Relaxed structures: Mg2CdAsP

A uniaxial stress strained Mg2CdAsP along [010]. Positive strain is tensile. Indices refer to the conventional cell of the ordered crystal (Pmm2). On the tetragonal axes of the simpler crystal in which P and As aren't told apart, [010] is of the type <100>. The atoms and the rest of the lattice relaxed, so that the only stress is the imposed one.

Mg2CdAsP (Pmm2), relaxed in PBEsol (Quantum ESPRESSO):
{"group": "Pmm2", "cell": {"a": 3.822, "b": 3.856, "c": 20.709}, "sites": [["As", "1b", 0, 0.5, 0.5851], ["As", "1b", 0, 0.5, 0.9262], ["As", "1c", 0.5, 0, 0.7435], ["Cd", "1a", 0, 0, 0.169], ["Cd", "1a", 0, 0, 0.4934], ["Cd", "1a", 0, 0, 0.8354], ["Mg", "1b", 0, 0.5, 0.0562], ["Mg", "1b", 0, 0.5, 0.3797], ["Mg", "1b", 0, 0.5, 0.7155], ["Mg", "1c", 0.5, 0, 0.2825], ["Mg", "1c", 0.5, 0, 0.6134], ["Mg", "1c", 0.5, 0, 0.9566], ["P", "1b", 0, 0.5, 0.2551], ["P", "1c", 0.5, 0, 0.0815], ["P", "1c", 0.5, 0, 0.407]]}

Mg2CdAsP (Pmm2), -1.2% uniaxial strain along [010], relaxed in PBEsol (Quantum ESPRESSO):
{"group": "Pmm2", "cell": {"a": 3.81, "b": 3.834, "c": 20.774}, "sites": [["As", "1b", 0, 0.5, 0.2563], ["As", "1c", 0.5, 0, 0.0735], ["As", "1c", 0.5, 0, 0.4146], ["Cd", "1a", 0, 0, 0.1647], ["Cd", "1a", 0, 0, 0.5068], ["Cd", "1a", 0, 0, 0.8312], ["Mg", "1b", 0, 0.5, 0.0433], ["Mg", "1b", 0, 0.5, 0.3868], ["Mg", "1b", 0, 0.5, 0.7174], ["Mg", "1c", 0.5, 0, 0.285], ["Mg", "1c", 0.5, 0, 0.6204], ["Mg", "1c", 0.5, 0, 0.9441], ["P", "1b", 0, 0.5, 0.5929], ["P", "1b", 0, 0.5, 0.9184], ["P", "1c", 0.5, 0, 0.7446]]}

Mg2CdAsP (Pmm2), -2.4% uniaxial strain along [010], relaxed in PBEsol (Quantum ESPRESSO):
{"group": "Pmm2", "cell": {"a": 3.763, "b": 3.847, "c": 20.836}, "sites": [["As", "1b", 0, 0.5, 0.2561], ["As", "1c", 0.5, 0, 0.0732], ["As", "1c", 0.5, 0, 0.4143], ["Cd", "1a", 0, 0, 0.1648], ["Cd", "1a", 0, 0, 0.507], ["Cd", "1a", 0, 0, 0.8314], ["Mg", "1b", 0, 0.5, 0.0431], ["Mg", "1b", 0, 0.5, 0.3869], ["Mg", "1b", 0, 0.5, 0.7173], ["Mg", "1c", 0.5, 0, 0.2855], ["Mg", "1c", 0.5, 0, 0.6206], ["Mg", "1c", 0.5, 0, 0.9443], ["P", "1b", 0, 0.5, 0.5928], ["P", "1b", 0, 0.5, 0.9183], ["P", "1c", 0.5, 0, 0.7443]]}

Mg2CdAsP (Pmm2), -3.6% uniaxial strain along [010], relaxed in PBEsol (Quantum ESPRESSO):
{"group": "Pmm2", "cell": {"a": 3.717, "b": 3.856, "c": 20.91}, "sites": [["As", "1b", 0, 0.5, 0.2559], ["As", "1c", 0.5, 0, 0.0729], ["As", "1c", 0.5, 0, 0.414], ["Cd", "1a", 0, 0, 0.1649], ["Cd", "1a", 0, 0, 0.5073], ["Cd", "1a", 0, 0, 0.8317], ["Mg", "1b", 0, 0.5, 0.0429], ["Mg", "1b", 0, 0.5, 0.3868], ["Mg", "1b", 0, 0.5, 0.7172], ["Mg", "1c", 0.5, 0, 0.2859], ["Mg", "1c", 0.5, 0, 0.6208], ["Mg", "1c", 0.5, 0, 0.9446], ["P", "1b", 0, 0.5, 0.5927], ["P", "1b", 0, 0.5, 0.9183], ["P", "1c", 0.5, 0, 0.744]]}

Mg2CdAsP (Pmm2), -3.6% uniaxial strain along [010], other dimensions held, relaxed in PBEsol (Quantum ESPRESSO):
{"group": "Pmm2", "cell": {"a": 3.717, "b": 3.822, "c": 20.709}, "sites": [["As", "1b", 0, 0.5, 0.2561], ["As", "1c", 0.5, 0, 0.073], ["As", "1c", 0.5, 0, 0.414], ["Cd", "1a", 0, 0, 0.1649], ["Cd", "1a", 0, 0, 0.507], ["Cd", "1a", 0, 0, 0.8316], ["Mg", "1b", 0, 0.5, 0.0433], ["Mg", "1b", 0, 0.5, 0.3869], ["Mg", "1b", 0, 0.5, 0.7174], ["Mg", "1c", 0.5, 0, 0.2856], ["Mg", "1c", 0.5, 0, 0.6205], ["Mg", "1c", 0.5, 0, 0.9445], ["P", "1b", 0, 0.5, 0.5927], ["P", "1b", 0, 0.5, 0.9184], ["P", "1c", 0.5, 0, 0.7441]]}
